Relaxed crystal structures

AlCrF5 (C2/c), relaxed in PBE:
{"group": "C2/c", "cell": {"a": 7.985, "b": 7.526, "c": 7.363, "beta": 125.14}, "sites": [["Al", "4a", 0, 0, 0], ["Cr", "4b", 0, 0.5, 0], ["F", "4e", 0, 0.0105, 0.25], ["F", "8f", 0.2815, 0.9959, 0.1741], ["F", "8f", 0.0045, 0.2395, 0.9926]]}

EuAlF5 (C2/c), relaxed in PBE:
{"group": "C2/c", "cell": {"a": 9.158, "b": 6.716, "c": 7.631, "beta": 114.54}, "sites": [["Al", "4a", 0, 0, 0], ["Eu", "4e", 0, 0.5469, 0.25], ["F", "4e", 0, 0.9464, 0.25], ["F", "8f", 0.0097, 0.7297, 0.9717], ["F", "8f", 0.7875, 0.9862, 0.8925]]}

Eu2AlF7 (C2/m), relaxed in PBE:
{"group": "C2/m", "cell": {"a": 11.576, "b": 3.886, "c": 7.274, "beta": 84.22}, "sites": [["Al", "2a", 0, 0, 0], ["Eu", "4i", 0.2024, 0.5, 0.7305], ["F", "2b", 0, 0.5, 0], ["F", "4i", 0.1524, 0, 0.0341], ["F", "4i", 0.0468, 0, 0.7578], ["F", "4i", 0.3025, 0, 0.6059]]}

Eu2AlF7 (C2/m), relaxed in PBE:
{"group": "C2/m", "cell": {"a": 8.125, "b": 7.72, "c": 9.396, "beta": 93.1}, "sites": [["Eu", "4g", 0, 0.2442, 0], ["Eu", "4i", 0.2139, 0, 0.3776], ["Al", "4i", 0.7047, 0, 0.2746], ["F", "4i", 0.1128, 0, 0.1318], ["F", "4i", 0.4938, 0, 0.1831], ["F", "4i", 0.9064, 0, 0.3706], ["F", "8j", 0.7632, 0.1668, 0.1487], ["F", "8j", 0.6415, 0.1681, 0.3964]]}

Eu2AlF7 (P-1), relaxed in PBE:
{"group": "P-1", "cell": {"a": 5.706, "b": 7.995, "c": 8.004, "alpha": 112.44, "beta": 81.23, "gamma": 118.68}, "sites": [["Eu", "2i", 0.1488, 0.3088, 0.0569], ["Eu", "2i", 0.4585, 0.0719, 0.2893], ["Al", "2i", 0.0881, 0.3344, 0.6644], ["F", "2i", 0.2718, 0.0234, -0.0115], ["F", "2i", 0.1227, 0.5826, 0.6907], ["F", "2i", 0.0549, 0.1147, 0.7081], ["F", "2i", 0.3855, 0.4791, 0.8255], ["F", "2i", 0.7676, 0.1747, 0.5334], ["F", "2i", 0.2752, 0.3051, 0.4666], ["F", "2i", 0.8547, 0.3397, 0.8619]]}

Eu3Al2F12 (P-3), relaxed in PBE:
{"group": "P-3", "cell": {"a": 5.791, "c": 8.886}, "sites": [["Eu", "1a", 0, 0, 0], ["Eu", "2d", "2/3", "1/3", 0.3645], ["Al", "2d", "1/3", "2/3", 0.25], ["F", "6g", 0.3537, 0.4068, 0.1449], ["F", "6g", 0.1058, 0.3999, 0.379]]}

Eu2AlF7 (P21/c), relaxed in PBE:
{"group": "P2_1/c", "cell": {"a": 5.169, "b": 7.597, "c": 8.204, "beta": 91.64}, "sites": [["Eu", "4e", 0.0867, 0.2097, 0.205], ["Al", "2d", 0.5, 0.5, 0], ["F", "2a", 0, 0, 0], ["F", "4e", 0.362, 0.2827, 0.9631], ["F", "4e", 0.2524, 0.5334, 0.1534], ["F", "4e", 0.2796, 0.5848, 0.8389]]}
